Relaxed point defects in LaBiOSe2 (P4/nmm)

Each is one defect in a periodic cell, named by the atoms that it adds and removes. Nearby atoms may have rearranged, and its site needn't be the most stable one. Unless it was free, the lattice is the bulk crystal's, which may come from another functional.

Mo in place of one Bi atom (Bi15La16MoO16Se32, charge +1, atomic moments summing to 1.8 μB), loosely relaxed in r2SCAN+rVV10:
80
Lattice="8.2456 8.2456 0 -8.2456 8.2456 0 0 0 14.6341" pbc="T T T"
O -1.033 9.277 0
La 1.025 1.031 1.195
La 1.026 5.146 1.205
La -3.096 5.155 1.217
La 5.15 5.154 1.219
La -3.096 9.275 1.213
La 1.028 9.277 1.214
La 5.15 9.278 1.21
La 1.03 13.408 1.207
Se -1.038 7.209 2.749
Se 3.086 7.207 2.75
Se -1.04 11.345 2.75
Se 3.084 11.344 2.744
Se -1.018 3.073 2.76
Se 3.063 3.07 2.778
Se -5.184 7.241 2.775
Se 7.225 7.239 2.759
Bi -1.057 3.086 5.401
Bi 3.062 3.082 5.416
Bi -5.18 7.213 5.42
Bi -1.056 7.214 5.381
Bi 3.065 7.215 5.382
Bi 7.189 7.215 5.395
Bi -1.055 11.331 5.383
Bi 3.066 11.333 5.375
Se 1.053 5.144 5.824
Se -3.07 9.272 5.826
Se 1.057 9.274 5.832
Se 5.176 9.269 5.822
Se 1.053 13.394 5.822
Se -3.064 5.148 5.85
Se -3.082 13.381 5.859
Se -7.215 9.251 6.149
Se -0.868 2.914 8.811
Se -1.051 7.203 8.846
Se 3.097 7.205 8.847
Se -5.315 7.395 8.824
Se 7.371 7.389 8.798
Se -5.382 11.106 8.827
Se -1.051 11.37 8.842
Se 3.098 11.354 8.844
Mo -7.196 9.29 9.127
Bi 1.058 5.114 9.238
Bi -3.053 5.156 9.248
Bi -3.068 9.283 9.25
Bi 5.164 9.297 9.248
Bi 1.08 13.444 9.237
Bi -2.98 13.484 9.236
Bi 1.059 9.276 9.255
Se -7.228 9.256 11.523
Se -3.087 13.4 11.848
Se 1.035 5.101 11.871
Se -3.088 5.157 11.862
Se -3.094 9.283 11.88
Se 1.033 9.277 11.883
Se 5.155 9.276 11.874
Se 1.032 13.448 11.871
La -1.042 3.091 13.413
La -5.148 7.218 13.414
La -1.03 7.215 13.426
La 3.087 7.215 13.422
La 7.202 7.213 13.421
La -5.145 11.338 13.42
La -1.029 11.337 13.425
La 3.088 11.34 13.424
O -1.03 1.03 14.601
O -3.093 3.095 14.629
O 1.03 3.079 14.597
O -1.036 5.145 14.629
O 3.094 5.143 14.629
O -5.153 5.165 14.63
O -7.219 7.228 14.599
O -3.097 7.215 14.632
O 1.03 7.209 14.63
O 5.151 7.212 14.631
O -5.161 9.279 14.606
O 3.089 9.276 14.632
O -3.098 11.341 14.632
O 1.028 11.344 14.63
O -1.037 13.407 14.631

Mo in place of one Bi atom (Bi15La16MoO16Se32, charge -1, atomic moments summing to 2 μB), loosely relaxed in r2SCAN+rVV10:
80
Lattice="8.2456 8.2456 0 -8.2456 8.2456 0 0 0 14.6341" pbc="T T T"
O -1.029 9.277 0.002
O 3.092 9.276 0.001
La 1.031 1.031 1.207
La 1.031 5.145 1.202
La -3.092 5.154 1.193
La 5.153 5.154 1.193
La -3.097 9.278 1.204
La 1.031 9.277 1.212
La 5.159 9.275 1.2
La 1.032 13.409 1.202
Se 3.095 7.212 2.749
Se -1.033 11.341 2.75
Se 3.097 11.34 2.75
Se -1.017 3.075 2.772
Se 3.076 3.075 2.783
Se -5.168 7.232 2.778
Se -1.034 7.211 2.751
Se 7.23 7.232 2.772
Bi -1.046 3.087 5.421
Bi 3.078 3.086 5.433
Bi -5.167 7.221 5.431
Bi -1.039 7.209 5.398
Bi 3.073 7.209 5.396
Bi 7.201 7.219 5.422
Bi -1.039 11.344 5.397
Bi 3.074 11.344 5.397
Se 1.039 5.144 5.835
Se -3.068 9.277 5.835
Se 1.041 9.277 5.84
Se 5.15 9.276 5.829
Se 1.041 13.41 5.834
Se -3.08 5.152 5.862
Se -3.08 13.401 5.863
Se -7.211 9.277 6.178
Se -0.902 2.902 8.797
Se -1.046 7.185 8.818
Se 3.078 7.184 8.818
Se -5.306 7.408 8.805
Se 7.347 7.4 8.802
Se -5.307 11.145 8.804
Se -1.043 11.368 8.823
Se 3.08 11.365 8.823
Mo 1.028 1.031 9.139
Bi -3.066 5.144 9.238
Bi 1.047 5.069 9.237
Bi -3.057 9.277 9.236
Bi 1.046 9.276 9.235
Bi 5.134 9.275 9.233
Bi -3.064 13.409 9.24
Bi 1.049 13.483 9.238
Se 1.028 1.029 11.638
Se -3.092 5.154 11.867
Se 1.029 5.155 11.88
Se 5.153 5.153 11.868
Se -3.069 9.277 11.881
Se 1.032 9.276 11.88
Se 5.131 9.276 11.877
Se 1.032 13.4 11.88
La -1.017 3.079 13.386
La 3.079 3.078 13.385
La -5.165 7.23 13.386
La -1.029 7.216 13.417
La 3.091 7.215 13.415
La 7.229 7.229 13.386
La -1.029 11.339 13.417
La 3.092 11.338 13.416
O -1.022 1.031 14.613
O -3.086 3.09 14.619
O 1.031 3.082 14.614
O -1.028 5.145 14.624
O 3.09 5.145 14.624
O -5.155 5.163 14.624
O -7.214 7.226 14.614
O -3.098 7.218 14.622
O 1.031 7.213 14.631
O 5.159 7.216 14.618
O -5.16 9.277 14.615
O -3.099 11.336 14.621
O 1.031 11.34 14.631
O -1.028 13.408 14.623

Mo in place of one Bi atom (Bi15La16MoO16Se32, atomic moments summing to 2.6 μB), loosely relaxed in r2SCAN+rVV10:
80
Lattice="8.2456 8.2456 0 -8.2456 8.2456 0 0 0 14.6341" pbc="T T T"
O 0.997 7.213 0.002
O -1.065 9.275 0.005
O 3.058 9.275 0.001
O 0.997 11.337 0.002
La 0.994 1.03 1.197
La 0.996 5.145 1.203
La -3.127 5.151 1.196
La 5.12 5.154 1.196
La -3.134 9.275 1.207
La 0.996 9.275 1.214
La 5.125 9.275 1.201
La 0.994 13.406 1.202
Se -1.077 7.204 2.749
Se 3.055 7.208 2.749
Se -1.076 11.342 2.749
Se 3.055 11.339 2.747
Se -1.054 3.078 2.766
Se 3.033 3.069 2.774
Se -5.212 7.234 2.778
Se 7.189 7.227 2.765
Bi -1.067 3.087 5.412
Bi 3.047 3.088 5.416
Bi -5.197 7.224 5.421
Bi -1.076 7.216 5.382
Bi 3.052 7.22 5.383
Bi 7.179 7.225 5.41
Bi -1.077 11.342 5.382
Bi 3.052 11.338 5.382
Se 1.13 5.158 5.826
Se -2.991 9.282 5.83
Se 1.132 9.282 5.833
Se 5.252 9.28 5.825
Se 1.129 13.404 5.828
Se -2.986 5.154 5.852
Se -2.987 13.409 5.853
Se -7.089 9.281 6.126
Se -0.796 2.901 8.825
Se -0.975 7.208 8.837
Se 3.171 7.199 8.844
Se -5.216 7.354 8.841
Se -5.215 11.204 8.841
Se -0.973 11.348 8.839
Se 3.171 11.356 8.84
Se -0.797 15.654 8.826
Mo -7.174 9.278 9.149
Bi 0.986 5.113 9.259
Bi 5.093 5.125 9.264
Bi -3.151 5.182 9.263
Bi -3.103 9.275 9.26
Bi 1.006 9.275 9.266
Bi 5.177 9.278 9.255
Bi 0.988 13.442 9.258
Se 1.026 1.031 11.643
Se 5.109 5.147 11.883
Se -3.134 5.152 11.882
Se 0.992 5.152 11.889
Se -3.114 9.274 11.888
Se 0.997 9.274 11.895
Se 5.119 9.275 11.887
Se 0.994 13.392 11.886
La -1.049 3.075 13.394
La 3.042 3.075 13.4
La -5.203 7.23 13.398
La -1.065 7.214 13.425
La 3.057 7.214 13.422
La 7.199 7.231 13.392
La -1.064 11.336 13.425
La 3.058 11.336 13.422
O 0.995 3.085 14.619
O -1.065 5.144 14.623
O 3.056 5.144 14.628
O -3.134 7.216 14.628
O 5.128 7.215 14.621
O -5.192 9.275 14.623
O 7.188 9.275 14.615
O -3.134 11.335 14.629
O 5.126 11.335 14.623
O -1.065 13.408 14.621
O 3.056 13.407 14.628
O 0.996 15.466 14.618

Mo in place of one Bi atom (Bi15La16MoO16Se32, charge +2, atomic moments summing to 1 μB), relaxed in r2SCAN+rVV10:
80
Lattice="8.2456 8.2456 0 -8.2456 8.2456 0 0 0 14.6341" pbc="T T T"
O -1.075 5.149 0.01
O 3.06 5.153 0.015
O -3.127 7.209 0.02
O 5.12 7.208 0.007
O -1.07 9.276 0.003
O -3.126 11.342 0.019
O 5.119 11.344 0.007
O -1.074 13.403 0.009
O 3.06 13.399 0.015
La 0.995 1.03 1.195
La -3.13 5.153 1.246
La 0.995 5.153 1.224
La 5.116 5.153 1.245
La -3.128 9.276 1.231
La 0.994 9.276 1.22
La 5.114 9.276 1.216
La 0.995 13.398 1.223
Se -1.051 3.068 2.766
Se 3.022 3.059 2.768
Se -5.226 7.243 2.771
Se -1.072 7.207 2.752
Se 3.055 7.211 2.751
Se 7.194 7.237 2.763
Se -1.071 11.34 2.752
Se 3.053 11.334 2.75
Bi -1.047 3.091 5.394
Bi 3.093 3.107 5.405
Bi -5.151 7.201 5.407
Bi -1.042 7.22 5.379
Bi 3.063 7.224 5.379
Bi 7.197 7.217 5.392
Bi -1.042 11.335 5.38
Bi 3.062 11.33 5.378
Se 1.15 5.15 5.837
Se -2.972 9.278 5.834
Se 5.276 9.278 5.846
Se 1.149 13.407 5.835
Se -2.957 5.134 5.878
Se 1.144 9.278 5.865
Se -2.96 13.421 5.882
Se -7.037 9.278 6.236
Se -0.744 2.808 8.811
Se -1.003 7.201 8.846
Se 3.135 7.181 8.849
Se -5.24 7.351 8.763
Se 7.503 7.504 8.808
Se -5.242 11.201 8.759
Se -1.004 11.353 8.849
Se 3.135 11.375 8.847
Mo 0.992 1.032 9.087
Bi 0.971 5.14 9.237
Bi -3.116 9.276 9.245
Bi 5.092 9.278 9.241
Bi 0.971 13.417 9.233
Bi 4.99 5.051 9.254
Bi -3.255 5.257 9.254
Bi 0.962 9.277 9.267
Se -7.053 9.278 11.401
Se 0.989 5.076 11.867
Se 5.104 5.147 11.86
Se -3.14 5.158 11.86
Se -3.171 9.275 11.872
Se 0.99 9.273 11.893
Se 5.194 9.277 11.867
Se 0.992 13.481 11.862
La -1.085 3.114 13.447
La -1.066 7.217 13.437
La 3.055 7.214 13.433
La 7.161 7.193 13.446
La -1.066 11.335 13.436
La 3.055 11.337 13.432
La 3.082 3.112 13.453
La -5.164 7.195 13.452
O 0.993 3.083 14.599
O 0.996 7.208 14.633
O -5.193 9.276 14.605
O 3.06 9.276 14.629
O 7.189 9.276 14.593
O 0.996 11.344 14.632
O 0.993 15.469 14.599

Mo in place of one Bi atom (Bi15La16MoO16Se32, charge +3), relaxed in HSE06:
80
Lattice="8.2456 8.2456 0 -8.2456 8.2456 0 0 0 14.6341" pbc="T T T"
O -1.086 5.148 0.026
O 3.05 5.148 0.031
O -3.136 7.21 0.036
O 0.983 7.205 0.013
O 5.106 7.204 0.026
O -1.082 9.274 0.02
O 3.048 9.274 0.013
O -3.136 11.338 0.036
O 0.983 11.343 0.013
O 5.106 11.344 0.026
O -1.085 13.4 0.026
O 3.05 13.401 0.031
La 0.984 1.029 1.189
La 0.984 5.149 1.235
La -3.141 9.274 1.246
La 0.98 9.274 1.235
La 5.098 9.274 1.23
La 0.985 13.399 1.235
La 5.103 5.145 1.259
La -3.144 5.157 1.259
Se 3.038 7.207 2.746
Se 3.039 11.337 2.746
Se -1.072 3.064 2.757
Se 2.993 3.053 2.788
Se -1.086 7.204 2.758
Se 7.178 7.238 2.759
Se -5.253 7.253 2.789
Se -1.086 11.342 2.759
Bi -1.059 3.087 5.356
Bi 3.126 3.152 5.4
Bi -5.118 7.157 5.4
Bi -1.05 7.226 5.365
Bi 3.047 7.232 5.354
Bi 7.185 7.22 5.358
Bi -1.051 11.329 5.366
Bi 3.048 11.324 5.353
Se -2.904 5.117 5.84
Se 1.197 5.156 5.818
Se -2.933 9.278 5.801
Se 1.171 9.28 5.803
Se 5.333 9.278 5.825
Se -2.91 13.436 5.837
Se 1.198 13.401 5.816
Se -6.921 9.277 6.343
Se -0.676 2.785 8.743
Se -5.18 7.258 8.738
Se -5.18 11.303 8.743
Se -0.68 15.781 8.746
Se 3.131 7.222 8.828
Se 3.129 11.34 8.828
Se -1.002 7.197 8.852
Se -1.002 11.362 8.852
Mo 0.897 1.035 8.974
Bi 5.028 5.035 9.268
Bi 1.005 5.167 9.28
Bi -3.22 5.279 9.267
Bi -3.149 9.279 9.254
Bi 0.922 9.278 9.279
Bi 4.969 9.28 9.299
Bi 1.004 13.395 9.276
Se -6.899 9.279 11.22
Se 0.968 5.059 11.865
Se 5.088 5.147 11.856
Se -3.158 5.159 11.854
Se -3.177 9.276 11.851
Se 0.983 9.273 11.881
Se 5.154 9.277 11.872
Se 0.971 13.499 11.86
La -1.11 3.124 13.489
La 3.08 3.114 13.484
La -5.165 7.19 13.485
La -1.079 7.22 13.473
La 3.038 7.211 13.477
La 7.136 7.18 13.49
La -1.078 11.329 13.473
La 3.038 11.337 13.476
O 0.981 3.08 14.602
O -5.203 9.274 14.611
O 7.172 9.274 14.592
O 0.982 15.468 14.603

Mo in place of one Bi atom (Bi15La16MoO16Se32, charge +2, atomic moments summing to 1 μB), loosely relaxed in HSE06:
80
Lattice="8.2456 8.2456 0 -8.2456 8.2456 0 0 0 14.6341" pbc="T T T"
O -1.075 5.148 0.023
O 3.063 5.151 0.03
O -3.125 7.207 0.033
O 0.997 7.206 0.007
O 5.12 7.204 0.021
O -1.07 9.274 0.014
O 3.063 9.274 0.004
O -3.125 11.341 0.033
O 0.997 11.342 0.006
O 5.119 11.344 0.021
O -1.074 13.399 0.022
O 3.063 13.397 0.03
La 0.996 1.029 1.198
La 0.995 5.152 1.231
La -3.127 9.274 1.24
La 0.996 9.274 1.224
La 5.113 9.274 1.224
La 0.996 13.396 1.231
La 5.117 5.15 1.258
La -3.129 5.153 1.258
Se -1.059 3.067 2.767
Se 3.006 3.053 2.781
Se -1.074 7.209 2.759
Se 3.048 7.21 2.755
Se 7.191 7.233 2.766
Se -5.24 7.251 2.782
Se -1.074 11.336 2.759
Se 3.049 11.336 2.756
Bi -1.078 3.094 5.378
Bi 3.081 3.121 5.401
Bi -5.166 7.188 5.403
Bi -1.069 7.217 5.37
Bi 3.042 7.22 5.37
Bi 7.168 7.213 5.375
Bi -1.07 11.336 5.371
Bi 3.042 11.334 5.37
Se -2.934 5.136 5.825
Se 1.171 5.152 5.798
Se -2.949 9.276 5.789
Se 1.164 9.279 5.802
Se 5.3 9.277 5.796
Se -2.934 13.422 5.827
Se 1.17 13.404 5.797
Se -6.998 9.281 6.238
Se -5.224 7.335 8.745
Se -5.221 11.228 8.746
Se -0.73 2.789 8.792
Se 7.518 7.531 8.785
Se -0.993 7.215 8.873
Se 3.146 7.171 8.87
Se -0.993 11.346 8.867
Se 3.147 11.392 8.866
Mo 0.993 1.038 9.054
Bi 0.961 5.138 9.244
Bi -3.132 9.28 9.25
Bi 5.088 9.28 9.247
Bi 0.96 13.422 9.24
Bi 4.965 5.044 9.264
Bi -3.282 5.272 9.261
Bi 0.941 9.28 9.272
Se -6.985 9.274 11.331
Se 0.982 5.057 11.858
Se 5.093 5.143 11.859
Se -3.153 5.164 11.856
Se -3.184 9.278 11.861
Se 0.985 9.272 11.886
Se 5.211 9.277 11.858
Se 0.983 13.5 11.854
La -1.091 3.118 13.476
La 3.086 3.114 13.481
La -5.159 7.19 13.481
La -1.066 7.217 13.459
La 3.054 7.212 13.456
La 7.155 7.186 13.476
La -1.066 11.332 13.46
La 3.054 11.337 13.455
O 0.993 3.082 14.61
O -5.191 9.274 14.617
O 7.188 9.274 14.603
O 0.994 15.466 14.609

Mo in place of one Bi atom (Bi15La16MoO16Se32, charge +1, atomic moments summing to 1.8 μB), loosely relaxed in HSE06:
80
Lattice="8.2456 8.2456 0 -8.2456 8.2456 0 0 0 14.6341" pbc="T T T"
O -1.042 13.402 -0.001
La 1.019 1.031 1.182
La 1.017 5.146 1.191
La -3.102 5.155 1.2
La 5.145 5.155 1.208
La -3.107 9.272 1.2
La 1.021 9.275 1.204
La 5.147 9.281 1.196
La 1.026 13.408 1.196
Se 3.059 7.208 2.748
Se 3.064 11.343 2.745
Se -1.042 3.08 2.762
Se 3.035 3.067 2.797
Se -5.219 7.248 2.802
Se -1.069 7.207 2.75
Se 7.205 7.24 2.756
Se -1.069 11.342 2.755
Bi -1.11 3.083 5.388
Bi 3.002 3.088 5.416
Bi -5.238 7.201 5.432
Bi -1.12 7.22 5.368
Bi 3.009 7.218 5.367
Bi 7.128 7.213 5.378
Bi -1.123 11.322 5.373
Bi 3.008 11.328 5.363
Se 1.122 5.141 5.805
Se -2.996 5.15 5.821
Se -3.005 9.264 5.808
Se 1.128 9.27 5.793
Se 5.251 9.262 5.781
Se -3.027 13.36 5.819
Se 1.12 13.383 5.799
Se -7.154 9.223 6.197
Se 2.842 2.844 8.834
Se -0.868 2.927 8.827
Se 7.36 7.374 8.791
Se -1.075 7.2 8.885
Se 3.085 7.22 8.885
Se -5.3 7.404 8.857
Se 3.093 11.35 8.878
Se -1.069 11.403 8.88
Mo -7.163 9.316 9.132
Bi -2.892 13.517 9.25
Bi 1.084 5.118 9.255
Bi -3.017 5.175 9.263
Bi -3.053 9.289 9.266
Bi 1.122 9.277 9.269
Bi 5.226 9.303 9.257
Bi 1.12 13.444 9.259
Se -7.253 9.222 11.498
Se -3.063 13.405 11.839
Se 1.05 5.106 11.868
Se -3.078 5.161 11.855
Se -3.097 9.29 11.878
Se 1.045 9.275 11.88
Se 5.17 9.276 11.869
Se 1.037 13.433 11.871
La -1.047 3.096 13.421
La 3.103 3.102 13.437
La -5.153 7.211 13.42
La -1.036 7.217 13.434
La 3.082 7.218 13.434
La 7.193 7.202 13.439
La -1.032 11.336 13.438
La 3.082 11.338 13.434
O -1.032 1.032 14.595
O 1.025 3.08 14.589
O 3.09 5.145 14.626
O -5.159 5.161 14.627
O -1.041 5.15 14.623
O -7.222 7.226 14.593
O -3.104 7.215 14.629
O 1.022 7.21 14.627
O 5.144 7.212 14.63
O -5.169 9.278 14.597
O -1.041 9.275 14.631
O 3.085 9.276 14.628
O -3.105 11.341 14.632
O 1.023 11.341 14.63
O 5.146 11.341 14.624

Mo in place of one Bi atom (Bi15La16MoO16Se32, atomic moments summing to 2.7 μB), relaxed in HSE06:
80
Lattice="8.2456 8.2456 0 -8.2456 8.2456 0 0 0 14.6341" pbc="T T T"
La 0.995 1.029 1.186
La 0.997 5.143 1.189
La -3.125 5.151 1.178
La 5.121 5.153 1.179
La -3.135 9.275 1.192
La 0.998 9.275 1.196
La 5.128 9.275 1.183
La 0.996 13.407 1.189
Se -1.057 3.072 2.775
Se 3.01 3.055 2.807
Se -1.083 7.208 2.75
Se 3.05 7.21 2.75
Se 7.187 7.233 2.775
Se -5.234 7.251 2.807
Se -1.082 11.339 2.751
Se 3.051 11.34 2.75
Bi -1.089 3.099 5.405
Bi 3.029 3.098 5.437
Bi -5.217 7.214 5.438
Bi -1.094 7.213 5.367
Bi 3.032 7.213 5.37
Bi 7.158 7.215 5.404
Bi -1.095 11.345 5.367
Bi 3.032 11.344 5.372
Se -2.961 5.159 5.826
Se 1.158 5.159 5.817
Se -2.963 9.279 5.808
Se 1.161 9.28 5.796
Se 5.282 9.28 5.806
Se -2.961 13.403 5.824
Se 1.157 13.401 5.818
Se -7.062 9.282 6.23
Se -0.791 2.901 8.848
Se -0.789 15.658 8.841
Se -0.969 7.219 8.874
Se 3.188 7.199 8.871
Se -5.198 7.332 8.872
Se -5.197 11.224 8.869
Se -0.97 11.341 8.871
Se 3.188 11.359 8.871
Mo -7.173 9.279 9.12
Bi 0.974 5.112 9.271
Bi 5.061 5.124 9.272
Bi -3.184 5.183 9.27
Bi -3.127 9.278 9.278
Bi 0.984 9.278 9.275
Bi 5.171 9.279 9.273
Bi 0.974 13.443 9.27
Se 1.027 1.026 11.632
Se 5.111 5.149 11.872
Se -3.134 5.157 11.87
Se 0.99 5.156 11.884
Se -3.113 9.275 11.884
Se 0.991 9.274 11.886
Se 5.123 9.274 11.885
Se 0.989 13.392 11.882
La -1.044 3.072 13.391
La 3.042 3.072 13.395
La -5.204 7.232 13.395
La -1.064 7.214 13.426
La 3.06 7.212 13.422
La 7.202 7.232 13.392
La -1.064 11.336 13.427
La 3.06 11.337 13.421
O 0.999 3.084 14.614
O -1.062 5.144 14.617
O 3.058 5.144 14.622
O -3.132 7.215 14.622
O 0.999 7.212 14.628
O 5.128 7.213 14.615
O -5.191 9.274 14.617
O -1.064 9.274 14.632
O 3.061 9.275 14.626
O 7.191 9.275 14.61
O -3.132 11.334 14.623
O 1 11.337 14.628
O 5.128 11.336 14.615
O -1.063 13.405 14.617
O 3.058 13.405 14.622
O 0.999 15.465 14.613

Mo in place of one Bi atom (Bi15La16MoO16Se32, charge -1, atomic moments summing to 2 μB), loosely relaxed in HSE06:
80
Lattice="8.2456 8.2456 0 -8.2456 8.2456 0 0 0 14.6341" pbc="T T T"
O -1.03 9.276 0
La 1.029 1.031 1.177
La 1.03 5.146 1.186
La -3.093 5.154 1.18
La 5.153 5.153 1.179
La -3.1 9.277 1.187
La 1.03 9.276 1.201
La 5.158 9.276 1.185
La 1.03 13.407 1.186
Se -1.012 3.066 2.791
Se 3.059 3.064 2.805
Se -5.188 7.247 2.806
Se -1.04 7.208 2.758
Se 3.092 7.21 2.756
Se 7.232 7.239 2.789
Se -1.038 11.342 2.757
Se 3.092 11.343 2.757
Bi -1.066 3.082 5.434
Bi -1.048 7.213 5.392
Bi 3.054 7.212 5.39
Bi 7.18 7.224 5.433
Bi -1.049 11.338 5.391
Bi 3.055 11.34 5.39
Bi 3.07 3.081 5.452
Bi -5.177 7.224 5.454
Se 1.058 5.136 5.807
Se -3.064 5.154 5.827
Se -3.038 9.274 5.815
Se 1.061 9.278 5.814
Se 5.157 9.274 5.816
Se -3.065 13.398 5.825
Se 1.058 13.413 5.812
Se -7.195 9.276 6.278
Se -0.922 2.926 8.824
Se -1.066 7.192 8.842
Se 3.078 7.196 8.842
Se -5.303 7.392 8.835
Se 7.324 7.378 8.83
Se -5.304 11.162 8.834
Se -1.064 11.361 8.844
Se 3.078 11.355 8.846
Mo 1.031 1.031 9.098
Bi -3.046 5.141 9.234
Bi 1.064 5.073 9.243
Bi -3.062 9.277 9.243
Bi 1.063 9.276 9.236
Bi 5.159 9.277 9.239
Bi -3.045 13.413 9.233
Bi 1.063 13.482 9.247
Se 1.025 1.034 11.62
Se -3.087 5.155 11.853
Se 1.036 5.158 11.873
Se -3.064 9.278 11.874
Se 1.036 9.278 11.866
Se 5.129 9.276 11.87
Se -3.089 13.399 11.852
Se 1.033 13.395 11.877
La -1.015 3.077 13.389
La 3.077 3.076 13.387
La -5.169 7.231 13.387
La -1.027 7.218 13.421
La 3.088 7.217 13.421
La 7.231 7.231 13.388
La -1.027 11.335 13.422
La 3.089 11.337 13.422
O -1.027 1.031 14.606
O -3.088 3.092 14.615
O 1.031 3.086 14.607
O -1.03 5.147 14.619
O 3.092 5.146 14.619
O -5.154 5.162 14.62
O -7.215 7.222 14.608
O -3.098 7.216 14.617
O 1.03 7.214 14.628
O 5.157 7.216 14.615
O -5.159 9.277 14.607
O 3.091 9.276 14.632
O -3.098 11.337 14.617
O 1.031 11.339 14.629
O -1.03 13.406 14.619

Ti in place of one La atom (Bi32La31O32Se64Ti, charge +1), relaxed in r2SCAN+rVV10:
160
Lattice="-16.4913 0 0 0 -16.4913 0 -8.2456 -8.2456 14.6341" pbc="T T T"
O -9.301 -15.46 0.027
O -5.133 -15.461 0.028
O -7.217 -13.408 0.008
O -9.296 -11.358 0.014
O -5.137 -11.358 0.012
O -15.462 -9.298 0.028
O -11.36 -9.294 0.013
O -7.216 -9.286 0.012
O -3.073 -9.293 0.013
O -13.41 -7.215 0.009
O -9.288 -7.215 0.013
O -5.144 -7.214 0.012
O -1.023 -7.214 0.009
O -15.462 -5.131 0.028
O -11.36 -5.135 0.013
O -7.216 -5.142 0.012
O -3.073 -5.135 0.013
O -9.296 -3.071 0.013
O -5.136 -3.071 0.014
O -7.217 -1.021 0.007
Ti -15.46 -15.459 0.569
La -11.37 -15.46 1.224
La -7.218 -15.46 1.23
La -3.063 -15.46 1.224
La -15.463 -11.367 1.225
La -11.362 -11.359 1.214
La -3.071 -11.359 1.213
La -7.216 -11.345 1.221
La -15.462 -7.214 1.232
La -11.347 -7.214 1.222
La -7.215 -7.214 1.22
La -3.085 -7.213 1.223
La -15.462 -3.061 1.226
La -11.361 -3.069 1.214
La -7.216 -3.083 1.222
La -3.071 -3.07 1.218
Se -9.301 -17.51 2.75
Se -17.443 -17.442 2.694
Se -13.483 -17.438 2.69
Se -17.438 -13.482 2.689
Se -13.484 -13.481 2.688
Se -17.516 -9.296 2.75
Se -5.142 -9.285 2.746
Se -9.287 -5.14 2.747
Se -5.135 -17.514 2.75
Se -9.301 -13.406 2.751
Se -5.131 -13.403 2.75
Se -13.41 -9.296 2.752
Se -9.286 -9.283 2.751
Se -17.513 -5.131 2.751
Se -13.405 -5.13 2.75
Se -5.145 -5.141 2.752
Bi -17.511 -17.504 5.313
Bi -13.421 -17.507 5.311
Bi -17.512 -13.416 5.31
Bi -13.425 -13.42 5.309
Bi -9.292 -17.52 5.391
Bi -5.152 -17.52 5.391
Bi -9.291 -13.403 5.391
Bi -5.151 -13.401 5.392
Bi -17.525 -9.286 5.391
Bi -13.407 -9.286 5.392
Bi -9.289 -9.284 5.386
Bi -5.153 -9.283 5.381
Bi -17.524 -5.145 5.391
Bi -13.407 -5.146 5.392
Bi -9.288 -5.148 5.382
Bi -5.153 -5.147 5.386
Se -19.59 -19.58 5.818
Se -15.468 -19.575 5.825
Se -11.348 -19.581 5.819
Se -7.225 -19.58 5.829
Se -19.586 -15.46 5.826
Se -11.354 -15.461 5.821
Se -7.223 -15.461 5.82
Se -19.59 -11.341 5.82
Se -15.469 -11.346 5.822
Se -11.348 -11.341 5.816
Se -7.223 -11.342 5.827
Se -19.588 -7.215 5.825
Se -15.469 -7.215 5.821
Se -11.349 -7.214 5.828
Se -7.224 -7.215 5.809
Se -15.469 -15.46 5.888
Se -17.518 -17.519 8.814
Se -13.398 -17.519 8.814
Se -9.272 -17.52 8.819
Se -5.15 -17.519 8.819
Se -17.516 -13.4 8.809
Se -13.397 -13.399 8.809
Se -9.273 -13.398 8.819
Se -5.151 -13.396 8.82
Se -17.519 -9.274 8.818
Se -13.396 -9.274 8.818
Se -9.276 -9.278 8.821
Se -5.147 -9.281 8.815
Se -17.517 -5.152 8.819
Se -13.395 -5.154 8.82
Se -9.278 -5.148 8.818
Se -5.145 -5.148 8.821
Bi -19.571 -19.571 9.243
Bi -11.347 -19.572 9.243
Bi -7.213 -19.58 9.234
Bi -19.571 -11.347 9.243
Bi -11.348 -11.347 9.243
Bi -7.215 -11.339 9.237
Bi -19.58 -7.214 9.235
Bi -11.339 -7.216 9.237
Bi -7.213 -7.214 9.173
Bi -15.459 -19.573 9.271
Bi -19.573 -15.458 9.271
Bi -15.459 -15.46 9.284
Bi -11.346 -15.46 9.268
Bi -7.214 -15.459 9.258
Bi -15.46 -11.346 9.268
Bi -15.459 -7.214 9.258
Se -7.216 -7.216 11.826
Se -19.581 -19.58 11.886
Se -15.465 -19.587 11.903
Se -11.345 -19.581 11.885
Se -7.219 -19.586 11.887
Se -19.587 -15.463 11.902
Se -15.464 -15.462 11.914
Se -11.339 -15.462 11.899
Se -7.218 -15.462 11.896
Se -19.581 -11.345 11.886
Se -15.464 -11.34 11.9
Se -11.344 -11.344 11.885
Se -7.217 -11.339 11.888
Se -19.59 -7.217 11.886
Se -15.463 -7.217 11.896
Se -11.342 -7.218 11.888
La -21.628 -21.625 13.346
La -9.297 -21.628 13.348
La -21.63 -9.296 13.348
La -9.296 -9.296 13.35
La -17.523 -21.655 13.432
La -13.402 -21.656 13.431
La -21.658 -17.521 13.431
La -17.53 -17.528 13.441
La -13.395 -17.527 13.439
La -9.267 -17.52 13.432
La -21.657 -13.4 13.431
La -17.529 -13.393 13.44
La -13.394 -13.393 13.44
La -9.267 -13.399 13.431
La -17.524 -9.266 13.431
La -13.401 -9.266 13.432
O -21.873 -23.706 14.615
O -9.051 -23.707 14.617
O -23.708 -21.872 14.616
O -19.636 -21.686 14.616
O -11.29 -21.686 14.616
O -21.689 -19.633 14.616
O -9.235 -19.633 14.615
O -21.688 -11.288 14.617
O -9.236 -11.288 14.618
O -19.636 -9.234 14.616
O -11.289 -9.235 14.618
O -23.708 -9.051 14.618
